Relaxed structures: CaYSeS

In CaYSeS, every Y atom was replaced by La, Gd, Lu or Pb. Each began in the structure of CaYSeS, and the atoms and the lattice relaxed within its symmetry.

CaYSeS (P4mm), relaxed in PBEsol (our DFT code):
{"group": "P4mm", "cell": {"a": 3.989, "c": 11.258}, "sites": [["Ca", "1a", 0, 0, 0.0069], ["Ca", "1a", 0, 0, 0.495], ["S", "1a", 0, 0, 0.2518], ["S", "1b", 0.5, 0.5, 0.4985], ["Se", "1a", 0, 0, 0.7497], ["Se", "1b", 0.5, 0.5, 0.0001], ["Y", "1b", 0.5, 0.5, 0.2568], ["Y", "1b", 0.5, 0.5, 0.7411]]}

CaYSeS (P4mm), relaxed in r2SCAN (our DFT code):
{"group": "P4mm", "cell": {"a": 4.038, "c": 11.401}, "sites": [["Ca", "1a", 0, 0, 0.0067], ["Ca", "1a", 0, 0, 0.495], ["S", "1a", 0, 0, 0.2519], ["S", "1b", 0.5, 0.5, 0.4984], ["Se", "1a", 0, 0, 0.7493], ["Se", "1b", 0.5, 0.5, 0.0006], ["Y", "1b", 0.5, 0.5, 0.2571], ["Y", "1b", 0.5, 0.5, 0.7411]]}

CaYSeS (P4mm), relaxed in HSE06 (our DFT code):
{"group": "P4mm", "cell": {"a": 4.029, "c": 11.383}, "sites": [["Ca", "1a", 0, 0, 0.0068], ["Ca", "1a", 0, 0, 0.495], ["S", "1a", 0, 0, 0.2519], ["S", "1b", 0.5, 0.5, 0.4983], ["Se", "1a", 0, 0, 0.7494], ["Se", "1b", 0.5, 0.5, 0.0005], ["Y", "1b", 0.5, 0.5, 0.2572], ["Y", "1b", 0.5, 0.5, 0.7408]]}

CaYSeS (P4mm), relaxed in HISS (our DFT code):
{"group": "P4mm", "cell": {"a": 4.026, "c": 11.377}, "sites": [["Ca", "1a", 0, 0, 0.0066], ["Ca", "1a", 0, 0, 0.495], ["S", "1a", 0, 0, 0.252], ["S", "1b", 0.5, 0.5, 0.4983], ["Se", "1a", 0, 0, 0.7492], ["Se", "1b", 0.5, 0.5, 0.0007], ["Y", "1b", 0.5, 0.5, 0.2569], ["Y", "1b", 0.5, 0.5, 0.7413]]}

CaYSeS (P4mm), relaxed in optB88-vdW (CP2K):
{"group": "P4mm", "cell": {"a": 4.039, "c": 11.405}, "sites": [["Ca", "1a", 0, 0, 0.0071], ["Ca", "1a", 0, 0, 0.4948], ["S", "1a", 0, 0, 0.2518], ["S", "1b", 0.5, 0.5, 0.4984], ["Se", "1a", 0, 0, 0.7495], ["Se", "1b", 0.5, 0.5, 0.0004], ["Y", "1b", 0.5, 0.5, 0.2573], ["Y", "1b", 0.5, 0.5, 0.7406]]}

CaLaSeS (P4mm), relaxed in r2SCAN (our DFT code):
{"group": "P4mm", "cell": {"a": 4.19, "c": 11.858}, "sites": [["Ca", "1a", 0, 0, 0.0067], ["Ca", "1a", 0, 0, 0.4945], ["La", "1b", 0.5, 0.5, 0.2554], ["La", "1b", 0.5, 0.5, 0.7435], ["S", "1a", 0, 0, 0.2524], ["S", "1b", 0.5, 0.5, 0.4988], ["Se", "1a", 0, 0, 0.7483], ["Se", "1b", 0.5, 0.5, 0.0004]]}

CaLaSeS (P4mm), relaxed in HSE06 (our DFT code):
{"group": "P4mm", "cell": {"a": 4.178, "c": 11.831}, "sites": [["Ca", "1a", 0, 0, 0.0068], ["Ca", "1a", 0, 0, 0.4945], ["La", "1b", 0.5, 0.5, 0.2556], ["La", "1b", 0.5, 0.5, 0.7432], ["S", "1a", 0, 0, 0.2524], ["S", "1b", 0.5, 0.5, 0.4987], ["Se", "1a", 0, 0, 0.7484], ["Se", "1b", 0.5, 0.5, 0.0004]]}

CaLaSeS (P4mm), relaxed in HISS (our DFT code):
{"group": "P4mm", "cell": {"a": 4.179, "c": 11.839}, "sites": [["Ca", "1a", 0, 0, 0.0067], ["Ca", "1a", 0, 0, 0.4945], ["La", "1b", 0.5, 0.5, 0.2555], ["La", "1b", 0.5, 0.5, 0.7435], ["S", "1a", 0, 0, 0.2525], ["S", "1b", 0.5, 0.5, 0.4987], ["Se", "1a", 0, 0, 0.7482], ["Se", "1b", 0.5, 0.5, 0.0005]]}

CaGdSeS (P4mm), spin-polarized, not the ground state, relaxed in r2SCAN (our DFT code):
{"group": "P4mm", "cell": {"a": 4.065, "c": 11.486}, "sites": [["Ca", "1a", 0, 0, 0.0065], ["Ca", "1a", 0, 0, 0.495], ["Gd", "1b", 0.5, 0.5, 0.2564], ["Gd", "1b", 0.5, 0.5, 0.7421], ["S", "1a", 0, 0, 0.252], ["S", "1b", 0.5, 0.5, 0.4985], ["Se", "1a", 0, 0, 0.749], ["Se", "1b", 0.5, 0.5, 0.0005]]}

CaGdSeS (P4mm), spin-polarized, not the ground state, relaxed in HSE06 (our DFT code):
{"group": "P4mm", "cell": {"a": 4.06, "c": 11.482}, "sites": [["Ca", "1a", 0, 0, 0.0065], ["Ca", "1a", 0, 0, 0.4951], ["Gd", "1b", 0.5, 0.5, 0.2564], ["Gd", "1b", 0.5, 0.5, 0.742], ["S", "1a", 0, 0, 0.2521], ["S", "1b", 0.5, 0.5, 0.4984], ["Se", "1a", 0, 0, 0.7491], ["Se", "1b", 0.5, 0.5, 0.0005]]}

CaGdSeS (P4mm), spin-polarized, not the ground state, relaxed in HISS (our DFT code):
{"group": "P4mm", "cell": {"a": 4.056, "c": 11.479}, "sites": [["Ca", "1a", 0, 0, 0.0064], ["Ca", "1a", 0, 0, 0.4951], ["Gd", "1b", 0.5, 0.5, 0.2562], ["Gd", "1b", 0.5, 0.5, 0.7423], ["S", "1a", 0, 0, 0.2521], ["S", "1b", 0.5, 0.5, 0.4984], ["Se", "1a", 0, 0, 0.7489], ["Se", "1b", 0.5, 0.5, 0.0007]]}

CaLuSeS (P4mm), relaxed in r2SCAN (our DFT code):
{"group": "P4mm", "cell": {"a": 3.976, "c": 11.217}, "sites": [["Ca", "1a", 0, 0, 0.0069], ["Ca", "1a", 0, 0, 0.4952], ["Lu", "1b", 0.5, 0.5, 0.2581], ["Lu", "1b", 0.5, 0.5, 0.7393], ["S", "1a", 0, 0, 0.252], ["S", "1b", 0.5, 0.5, 0.4982], ["Se", "1a", 0, 0, 0.7496], ["Se", "1b", 0.5, 0.5, 0.0007]]}

CaLuSeS (P4mm), relaxed in HSE06 (our DFT code):
{"group": "P4mm", "cell": {"a": 3.982, "c": 11.236}, "sites": [["Ca", "1a", 0, 0, 0.007], ["Ca", "1a", 0, 0, 0.4952], ["Lu", "1b", 0.5, 0.5, 0.2581], ["Lu", "1b", 0.5, 0.5, 0.7393], ["S", "1a", 0, 0, 0.252], ["S", "1b", 0.5, 0.5, 0.498], ["Se", "1a", 0, 0, 0.7497], ["Se", "1b", 0.5, 0.5, 0.0006]]}

CaLuSeS (P4mm), relaxed in HISS (our DFT code):
{"group": "P4mm", "cell": {"a": 3.976, "c": 11.223}, "sites": [["Ca", "1a", 0, 0, 0.0068], ["Ca", "1a", 0, 0, 0.4953], ["Lu", "1b", 0.5, 0.5, 0.2579], ["Lu", "1b", 0.5, 0.5, 0.7397], ["S", "1a", 0, 0, 0.252], ["S", "1b", 0.5, 0.5, 0.498], ["Se", "1a", 0, 0, 0.7495], ["Se", "1b", 0.5, 0.5, 0.0009]]}

CaPbSeS (P4mm), relaxed in r2SCAN (our DFT code):
{"group": "P4mm", "cell": {"a": 4.221, "c": 11.923}, "sites": [["Ca", "1a", 0, 0, 0.0063], ["Ca", "1a", 0, 0, 0.4946], ["Pb", "1b", 0.5, 0.5, 0.2547], ["Pb", "1b", 0.5, 0.5, 0.7446], ["S", "1a", 0, 0, 0.2527], ["S", "1b", 0.5, 0.5, 0.4982], ["Se", "1a", 0, 0, 0.7478], ["Se", "1b", 0.5, 0.5, 0.0011]]}

CaPbSeS (P4mm), relaxed in HSE06 (our DFT code):
{"group": "P4mm", "cell": {"a": 4.22, "c": 11.917}, "sites": [["Ca", "1a", 0, 0, 0.0065], ["Ca", "1a", 0, 0, 0.4945], ["Pb", "1b", 0.5, 0.5, 0.2549], ["Pb", "1b", 0.5, 0.5, 0.7446], ["S", "1a", 0, 0, 0.2528], ["S", "1b", 0.5, 0.5, 0.4981], ["Se", "1a", 0, 0, 0.7477], ["Se", "1b", 0.5, 0.5, 0.0011]]}

CaPbSeS (P4mm), relaxed in HISS (our DFT code):
{"group": "P4mm", "cell": {"a": 4.211, "c": 11.894}, "sites": [["Ca", "1a", 0, 0, 0.0064], ["Ca", "1a", 0, 0, 0.4945], ["Pb", "1b", 0.5, 0.5, 0.2549], ["Pb", "1b", 0.5, 0.5, 0.7447], ["S", "1a", 0, 0, 0.2528], ["S", "1b", 0.5, 0.5, 0.498], ["Se", "1a", 0, 0, 0.7476], ["Se", "1b", 0.5, 0.5, 0.0011]]}

CaPbSeS (P4mm), relaxed in optB88-vdW (CP2K):
{"group": "P4mm", "cell": {"a": 4.257, "c": 12.026}, "sites": [["Ca", "1a", 0, 0, 0.0066], ["Ca", "1a", 0, 0, 0.4944], ["Pb", "1b", 0.5, 0.5, 0.2546], ["Pb", "1b", 0.5, 0.5, 0.7445], ["S", "1a", 0, 0, 0.2525], ["S", "1b", 0.5, 0.5, 0.4983], ["Se", "1a", 0, 0, 0.7479], ["Se", "1b", 0.5, 0.5, 0.0012]]}
